Relaxed surfaces of Ga2O3 (C2/m)

Miller indices refer to the conventional cell with roughly a = 12.2 Å, b = 3.0 Å, c = 5.8 Å, beta = 103.8°. A slab's termination, or an adsorbate's site, needn't be the most stable one. Unless it was free, the lattice is the bulk crystal's, which may come from another functional.

A (100) slab with H2O added as an adsorbate (16 Ga, 2 H and 25 O atoms), relaxed in r2SCAN with the first 12 atoms held:
43
Lattice="-6.0781 0 0 -3.0391 -5.8084 0 0 0 24.0166" pbc="T T F"
O -6.083 -5.622 5.759
O -3.044 -5.62 5.761
O -6.083 -3.115 5.776
O -3.044 -3.117 5.776
Ga -7.602 -4.37 6.031
Ga -4.565 -4.371 6.031
Ga -6.083 -1.459 6.63
Ga -3.044 -1.461 6.628
O -4.563 -1.451 7.69
O -1.525 -1.451 7.69
O -7.602 -4.39 7.925
O -4.564 -4.39 7.925
Ga -6.083 -4.358 8.945
Ga -3.044 -4.361 8.946
Ga -4.563 -1.533 9.64
Ga -1.524 -1.532 9.64
O -6.083 -2.738 9.781
O -3.044 -2.739 9.781
O -6.083 -0.171 9.848
O -3.044 -0.167 9.847
O -7.609 -4.56 11.741
O -4.557 -4.56 11.741
O -4.557 -1.332 11.678
O -1.53 -1.332 11.678
Ga -6.083 -5.768 11.872
Ga -3.044 -5.78 11.876
Ga -4.542 -2.945 12.597
Ga -1.545 -2.945 12.597
O -6.082 -2.919 13.586
O -3.043 -2.922 13.662
O -3.044 -0.054 13.812
O -6.084 -0.039 13.82
Ga -4.561 -0.032 14.868
Ga -1.527 -0.033 14.869
Ga -6.082 -2.928 15.461
Ga -3.045 -2.889 15.606
O -7.564 -4.21 15.764
O -4.601 -4.211 15.765
O -4.59 -1.666 15.758
O -1.497 -1.668 15.759
H -3.801 -3.839 17.703
H -2.27 -3.837 17.684
O -3.036 -3.242 17.733

A (100) slab with NH3 added as an adsorbate (16 Ga, 3 H, 1 N and 24 O atoms), relaxed in r2SCAN with the first 12 atoms held:
44
Lattice="-6.0781 0 0 -3.0391 -5.8084 0 0 0 24.0166" pbc="T T F"
O -6.083 -5.622 5.759
O -3.044 -5.62 5.761
O -6.083 -3.115 5.776
O -3.044 -3.117 5.776
Ga -7.602 -4.37 6.031
Ga -4.565 -4.371 6.031
Ga -6.083 -1.459 6.63
Ga -3.044 -1.461 6.628
O -4.563 -1.451 7.69
O -1.525 -1.451 7.69
O -7.602 -4.39 7.925
O -4.564 -4.39 7.925
Ga -6.083 -4.358 8.945
Ga -3.044 -4.361 8.946
Ga -4.563 -1.534 9.64
Ga -1.525 -1.534 9.64
O -6.083 -2.738 9.78
O -3.044 -2.739 9.78
O -6.083 -0.172 9.848
O -3.044 -0.167 9.848
O -7.611 -4.559 11.743
O -4.555 -4.559 11.742
O -4.556 -1.333 11.678
O -1.532 -1.334 11.678
Ga -6.083 -5.767 11.87
Ga -3.044 -5.782 11.873
Ga -4.537 -2.944 12.602
Ga -1.552 -2.944 12.602
O -6.083 -2.916 13.581
O -3.045 -2.921 13.678
O -3.043 -0.062 13.809
O -6.083 -0.044 13.814
Ga -4.562 -0.041 14.861
Ga -1.525 -0.039 14.864
Ga -6.085 -2.934 15.45
Ga -3.047 -2.933 15.637
O -7.56 -4.219 15.757
O -4.605 -4.217 15.76
O -4.601 -1.662 15.777
O -1.488 -1.662 15.776
N -3.023 -2.995 17.758
H -2.356 -3.716 18.002
H -3.943 -3.241 18.101
H -2.728 -2.103 18.132

A (100) slab with NH3 added as an adsorbate (16 Ga, 3 H, 1 N and 24 O atoms), relaxed in r2SCAN with the first 12 atoms held:
44
Lattice="-6.0781 0 0 -3.0391 -5.8084 0 0 0 24.0166" pbc="T T F"
O -6.083 -5.622 5.759
O -3.044 -5.62 5.761
O -6.083 -3.115 5.776
O -3.044 -3.117 5.776
Ga -7.602 -4.37 6.031
Ga -4.565 -4.371 6.031
Ga -6.083 -1.459 6.63
Ga -3.044 -1.461 6.628
O -4.563 -1.451 7.69
O -1.525 -1.451 7.69
O -7.602 -4.39 7.925
O -4.564 -4.39 7.925
Ga -6.083 -4.358 8.944
Ga -3.044 -4.361 8.945
Ga -4.563 -1.533 9.641
Ga -1.525 -1.534 9.641
O -6.083 -2.738 9.78
O -3.044 -2.739 9.78
O -6.083 -0.171 9.848
O -3.044 -0.166 9.848
O -7.611 -4.559 11.743
O -4.556 -4.558 11.743
O -4.556 -1.333 11.678
O -1.532 -1.333 11.678
Ga -6.083 -5.766 11.871
Ga -3.044 -5.782 11.874
Ga -4.537 -2.944 12.603
Ga -1.552 -2.944 12.603
O -6.084 -2.915 13.582
O -3.045 -2.919 13.678
O -3.044 -0.059 13.811
O -6.083 -0.041 13.814
Ga -4.563 -0.039 14.863
Ga -1.525 -0.037 14.864
Ga -6.085 -2.935 15.451
Ga -3.049 -2.936 15.638
O -7.564 -4.217 15.759
O -4.604 -4.215 15.76
O -4.602 -1.661 15.777
O -1.486 -1.659 15.776
N -3.015 -2.959 17.763
H -2.477 -3.77 18.042
H -3.95 -3.009 18.142
H -2.552 -2.114 18.074

A (100) slab (16 Ga and 24 O atoms), relaxed in r2SCAN with the first 12 atoms held:
40
Lattice="-6.0781 0 0 -3.0391 -5.8084 0 0 0 24.0166" pbc="T T F"
O -6.083 -5.622 5.759
O -3.044 -5.62 5.761
O -6.083 -3.115 5.776
O -3.044 -3.117 5.776
Ga -7.602 -4.37 6.031
Ga -4.565 -4.371 6.031
Ga -6.083 -1.459 6.63
Ga -3.044 -1.461 6.628
O -4.563 -1.451 7.69
O -1.525 -1.451 7.69
O -7.602 -4.39 7.925
O -4.564 -4.39 7.925
Ga -6.083 -4.36 8.947
Ga -3.044 -4.36 8.946
Ga -4.563 -1.528 9.638
Ga -1.524 -1.528 9.638
O -6.083 -2.739 9.784
O -3.044 -2.74 9.785
O -6.083 -0.171 9.846
O -3.044 -0.171 9.847
O -7.602 -4.57 11.737
O -4.564 -4.57 11.737
O -4.564 -1.33 11.675
O -1.524 -1.33 11.675
Ga -6.083 -5.781 11.884
Ga -3.044 -5.781 11.884
Ga -7.603 -2.95 12.577
Ga -4.563 -2.95 12.577
O -6.083 -2.92 13.599
O -3.044 -2.92 13.598
O -6.083 -0.053 13.833
O -3.044 -0.05 13.833
Ga -4.563 -0.041 14.895
Ga -1.524 -0.041 14.895
Ga -6.083 -2.939 15.492
Ga -3.044 -2.939 15.493
O -7.603 -4.194 15.748
O -4.563 -4.194 15.748
O -4.563 -1.689 15.764
O -1.525 -1.689 15.764
